Relaxed structures from a DFT study of SiHF3 adsorbed on Mo(321)

They can include metastable forms and reference structures, such as a clean host or a free molecule. Learned potentials proposed many of the starting structures, and made any amorphous part.

A slab (F3HMo66Si), relaxed in rev-vdW-DF2 with the first 30 atoms held:
71
Lattice="9.9571 0 0 -1.9914 11.1768 0 0 0 27.5" pbc="T T F"
Mo 0 0 6
Mo 7.966 1.863 6
Mo 5.974 3.726 6
Mo 3.983 5.588 6
Mo 1.991 7.451 6
Mo 0 9.314 6
Mo 2.987 0.532 6.841
Mo 0.996 2.395 6.841
Mo 8.961 4.258 6.841
Mo 6.97 6.121 6.841
Mo 4.978 7.983 6.841
Mo 2.987 9.846 6.841
Mo 5.974 1.065 7.683
Mo 3.983 2.927 7.683
Mo 1.991 4.79 7.683
Mo 0 6.653 7.683
Mo 7.966 8.516 7.683
Mo 5.974 10.379 7.683
Mo 8.961 1.597 8.525
Mo 6.97 3.46 8.525
Mo 4.978 5.322 8.525
Mo 2.987 7.185 8.525
Mo 0.996 9.048 8.525
Mo -0.996 10.911 8.525
Mo 3.983 0.266 9.366
Mo 1.991 2.129 9.366
Mo 0 3.992 9.366
Mo 7.966 5.854 9.366
Mo 5.974 7.717 9.366
Mo 3.983 9.58 9.366
Mo 6.992 0.786 10.22
Mo 5.001 2.652 10.216
Mo 3.01 4.517 10.216
Mo 1.019 6.379 10.216
Mo -0.973 8.24 10.217
Mo 6.99 10.101 10.219
Mo 0.037 1.299 11.07
Mo 8.004 3.163 11.069
Mo 6.014 5.03 11.068
Mo 4.026 6.895 11.071
Mo 2.034 8.756 11.072
Mo 0.039 10.615 11.069
Mo 3.022 1.843 11.905
Mo 1.033 3.706 11.903
Mo -0.956 5.566 11.901
Mo 7.009 7.428 11.906
Mo 5.018 9.292 11.911
Mo 3.021 11.157 11.899
Mo 7.984 0.511 12.781
Mo 5.999 2.381 12.768
Mo 4.012 4.244 12.769
Mo 2.026 6.107 12.772
Mo 0.034 7.964 12.773
Mo 7.988 9.819 12.784
Mo 0.96 1.084 13.478
Mo 8.931 2.945 13.481
Mo 6.943 4.803 13.481
Mo 4.962 6.683 13.489
Mo 2.969 8.548 13.486
Mo 0.96 10.4 13.479
Mo 3.933 1.588 14.21
Mo 1.966 3.437 14.221
Mo -0.016 5.292 14.222
Mo 7.963 7.139 14.225
Mo 3.965 10.885 14.218
Mo 6.012 8.986 14.256
H 9.006 1.103 16.512
F 6.54 0.423 16.686
F 6.379 9.802 16.669
Si 8.068 0.147 17.1
F 8.108 0.165 18.682

A slab (F3HMo66Si), relaxed in rev-vdW-DF2 with the first 30 atoms held:
71
Lattice="9.9571 0 0 -1.9914 11.1768 0 0 0 27.5" pbc="T T F"
Mo 0 0 6
Mo 7.966 1.863 6
Mo 5.974 3.726 6
Mo 3.983 5.588 6
Mo 1.991 7.451 6
Mo 0 9.314 6
Mo 2.987 0.532 6.841
Mo 0.996 2.395 6.841
Mo 8.961 4.258 6.841
Mo 6.97 6.121 6.841
Mo 4.978 7.983 6.841
Mo 2.987 9.846 6.841
Mo 5.974 1.065 7.683
Mo 3.983 2.927 7.683
Mo 1.991 4.79 7.683
Mo 0 6.653 7.683
Mo 7.966 8.516 7.683
Mo 5.974 10.379 7.683
Mo 8.961 1.597 8.525
Mo 6.97 3.46 8.525
Mo 4.978 5.322 8.525
Mo 2.987 7.185 8.525
Mo 0.996 9.048 8.525
Mo -0.996 10.911 8.525
Mo 3.983 0.266 9.366
Mo 1.991 2.129 9.366
Mo 0 3.992 9.366
Mo 7.966 5.854 9.366
Mo 5.974 7.717 9.366
Mo 3.983 9.58 9.366
Mo 6.993 0.791 10.216
Mo 5.001 2.652 10.216
Mo 3.007 4.512 10.219
Mo 1.017 6.375 10.22
Mo -0.973 8.24 10.216
Mo 6.992 10.105 10.216
Mo 0.043 1.306 11.071
Mo 8.009 3.168 11.072
Mo 6.013 5.027 11.069
Mo 4.02 6.887 11.07
Mo 2.029 8.752 11.068
Mo 0.039 10.618 11.068
Mo 3.026 1.84 11.906
Mo 1.035 3.704 11.911
Mo -0.962 5.568 11.899
Mo 7.005 7.432 11.905
Mo 5.015 9.294 11.903
Mo 3.027 11.154 11.901
Mo 8 0.519 12.772
Mo 6.008 2.376 12.773
Mo 4.005 4.231 12.784
Mo 2.01 6.1 12.781
Mo 0.025 7.969 12.768
Mo 7.995 9.833 12.769
Mo 0.979 1.095 13.489
Mo 8.943 2.959 13.485
Mo 6.935 4.812 13.479
Mo 4.942 6.673 13.478
Mo 2.957 8.534 13.481
Mo 0.969 10.391 13.481
Mo 3.98 1.551 14.225
Mo -0.018 5.296 14.219
Mo 7.916 7.177 14.21
Mo 5.949 9.025 14.221
Mo 3.967 10.881 14.222
Mo 2.028 3.398 14.256
H 3.012 6.69 16.513
F 2.393 4.209 16.677
F 0.552 5.997 16.692
Si 2.082 5.73 17.107
F 2.123 5.752 18.688

A slab (F3HMo66Si), relaxed in rev-vdW-DF2 with the first 30 atoms held:
71
Lattice="9.9571 0 0 -1.9914 11.1768 0 0 0 27.5" pbc="T T F"
Mo 0 0 6
Mo 7.966 1.863 6
Mo 5.974 3.726 6
Mo 3.983 5.588 6
Mo 1.991 7.451 6
Mo 0 9.314 6
Mo 2.987 0.532 6.841
Mo 0.996 2.395 6.841
Mo 8.961 4.258 6.841
Mo 6.97 6.121 6.841
Mo 4.978 7.983 6.841
Mo 2.987 9.846 6.841
Mo 5.974 1.065 7.683
Mo 3.983 2.927 7.683
Mo 1.991 4.79 7.683
Mo 0 6.653 7.683
Mo 7.966 8.516 7.683
Mo 5.974 10.379 7.683
Mo 8.961 1.597 8.525
Mo 6.97 3.46 8.525
Mo 4.978 5.322 8.525
Mo 2.987 7.185 8.525
Mo 0.996 9.048 8.525
Mo -0.996 10.911 8.525
Mo 3.983 0.266 9.366
Mo 1.991 2.129 9.366
Mo 0 3.992 9.366
Mo 7.966 5.854 9.366
Mo 5.974 7.717 9.366
Mo 3.983 9.58 9.366
Mo 6.99 0.787 10.218
Mo 5 2.65 10.218
Mo 3.009 4.515 10.215
Mo 1.018 6.379 10.217
Mo -0.972 8.241 10.216
Mo 6.992 10.103 10.217
Mo 0.04 1.302 11.071
Mo 8.003 3.162 11.072
Mo 6.013 5.026 11.07
Mo 4.023 6.892 11.067
Mo 2.033 8.756 11.069
Mo 0.043 10.618 11.072
Mo 3.02 1.844 11.9
Mo 1.03 3.706 11.905
Mo -0.96 5.566 11.906
Mo 7.01 7.427 11.903
Mo 5.019 9.293 11.906
Mo 3.027 11.156 11.911
Mo 7.99 0.507 12.784
Mo 5.993 2.37 12.777
Mo 4.008 4.243 12.768
Mo 2.02 6.106 12.772
Mo 0.033 7.968 12.776
Mo 8.002 9.828 12.774
Mo 0.963 1.086 13.477
Mo 8.923 2.947 13.484
Mo 6.935 4.806 13.484
Mo 4.95 6.667 13.482
Mo 2.969 8.54 13.481
Mo 0.978 10.405 13.482
Mo 3.96 1.578 14.222
Mo 1.951 3.456 14.212
Mo -0.025 5.299 14.222
Mo 7.948 7.156 14.222
Mo 5.975 9.007 14.223
Mo 4.003 10.849 14.254
F 3.743 1.395 16.846
F 3.67 10.85 16.827
H 1.228 10.059 16.931
Si 2.167 11.102 17.344
F 4.258 0.012 18.921

A slab (F3HMo66Si), relaxed in rev-vdW-DF2 with the first 30 atoms held:
71
Lattice="9.9571 0 0 -1.9914 11.1768 0 0 0 27.5" pbc="T T F"
Mo 0 0 6
Mo 7.966 1.863 6
Mo 5.974 3.726 6
Mo 3.983 5.588 6
Mo 1.991 7.451 6
Mo 0 9.314 6
Mo 2.987 0.532 6.841
Mo 0.996 2.395 6.841
Mo 8.961 4.258 6.841
Mo 6.97 6.121 6.841
Mo 4.978 7.983 6.841
Mo 2.987 9.846 6.841
Mo 5.974 1.065 7.683
Mo 3.983 2.927 7.683
Mo 1.991 4.79 7.683
Mo 0 6.653 7.683
Mo 7.966 8.516 7.683
Mo 5.974 10.379 7.683
Mo 8.961 1.597 8.525
Mo 6.97 3.46 8.525
Mo 4.978 5.322 8.525
Mo 2.987 7.185 8.525
Mo 0.996 9.048 8.525
Mo -0.996 10.911 8.525
Mo 3.983 0.266 9.366
Mo 1.991 2.129 9.366
Mo 0 3.992 9.366
Mo 7.966 5.854 9.366
Mo 5.974 7.717 9.366
Mo 3.983 9.58 9.366
Mo 6.99 0.786 10.219
Mo 5 2.649 10.22
Mo 3.01 4.515 10.216
Mo 1.018 6.38 10.216
Mo -0.972 8.242 10.216
Mo 6.992 10.103 10.216
Mo 0.039 1.301 11.069
Mo 8.003 3.161 11.07
Mo 6.012 5.026 11.069
Mo 4.022 6.893 11.068
Mo 2.034 8.758 11.071
Mo 0.043 10.619 11.072
Mo 3.021 1.843 11.899
Mo 1.031 3.706 11.905
Mo -0.959 5.569 11.903
Mo 7.01 7.428 11.901
Mo 5.018 9.291 11.906
Mo 3.027 11.154 11.911
Mo 7.988 0.505 12.784
Mo 5.993 2.374 12.781
Mo 4.008 4.243 12.768
Mo 2.021 6.107 12.769
Mo 0.035 7.97 12.772
Mo 8 9.827 12.773
Mo 0.961 1.086 13.479
Mo 8.926 2.947 13.478
Mo 6.94 4.808 13.481
Mo 4.952 6.666 13.481
Mo 2.971 8.546 13.489
Mo 0.978 10.411 13.486
Mo 3.967 1.57 14.218
Mo 1.942 3.451 14.21
Mo -0.025 5.3 14.221
Mo 7.95 7.154 14.222
Mo 5.973 9.001 14.225
Mo 4.021 10.849 14.256
H 7.019 2.975 16.502
F 6.389 0.496 16.666
F 4.554 2.289 16.675
Si 6.082 2.018 17.092
F 6.121 2.041 18.673

A slab (F3HMo66Si), relaxed in rev-vdW-DF2 with the first 30 atoms held:
71
Lattice="9.9571 0 0 -1.9914 11.1768 0 0 0 27.5" pbc="T T F"
Mo 0 0 6
Mo 7.966 1.863 6
Mo 5.974 3.726 6
Mo 3.983 5.588 6
Mo 1.991 7.451 6
Mo 0 9.314 6
Mo 2.987 0.532 6.841
Mo 0.996 2.395 6.841
Mo 8.961 4.258 6.841
Mo 6.97 6.121 6.841
Mo 4.978 7.983 6.841
Mo 2.987 9.846 6.841
Mo 5.974 1.065 7.683
Mo 3.983 2.927 7.683
Mo 1.991 4.79 7.683
Mo 0 6.653 7.683
Mo 7.966 8.516 7.683
Mo 5.974 10.379 7.683
Mo 8.961 1.597 8.525
Mo 6.97 3.46 8.525
Mo 4.978 5.322 8.525
Mo 2.987 7.185 8.525
Mo 0.996 9.048 8.525
Mo -0.996 10.911 8.525
Mo 3.983 0.266 9.366
Mo 1.991 2.129 9.366
Mo 0 3.992 9.366
Mo 7.966 5.854 9.366
Mo 5.974 7.717 9.366
Mo 3.983 9.58 9.366
Mo 6.992 0.791 10.214
Mo 5.002 2.651 10.213
Mo 3.009 4.516 10.211
Mo 1.018 6.38 10.221
Mo -0.976 8.239 10.224
Mo 6.992 10.098 10.217
Mo 2.015 8.76 11.038
Mo 0.039 1.306 11.07
Mo 8.011 3.17 11.068
Mo 6.016 5.031 11.072
Mo 4.028 6.898 11.083
Mo 0.043 10.624 11.067
Mo 3.03 1.844 11.894
Mo 1.029 3.69 11.91
Mo -0.956 5.561 11.9
Mo 6.996 7.424 11.917
Mo 5.018 9.3 11.904
Mo 3.024 11.143 11.912
Mo 2.001 6.077 12.734
Mo 7.997 0.52 12.77
Mo 6.016 2.368 12.768
Mo 4.019 4.23 12.759
Mo -0.021 7.97 12.763
Mo 7.983 9.844 12.766
Mo 0.98 1.073 13.486
Mo 8.943 2.974 13.498
Mo 6.976 4.794 13.485
Mo 4.951 6.644 13.511
Mo 0.978 10.443 13.494
Mo 2.949 8.469 13.575
Mo 3.98 1.585 14.236
Mo 1.996 3.39 14.219
Mo 7.939 7.156 14.21
Mo 5.928 9.051 14.217
Mo 3.96 10.895 14.227
Mo 0.069 5.309 14.274
H 1.142 8.686 14.293
Si 2.687 7.112 15.682
F 1.206 6.311 16.019
F 3.714 5.897 16.072
F 2.717 8.009 17.025
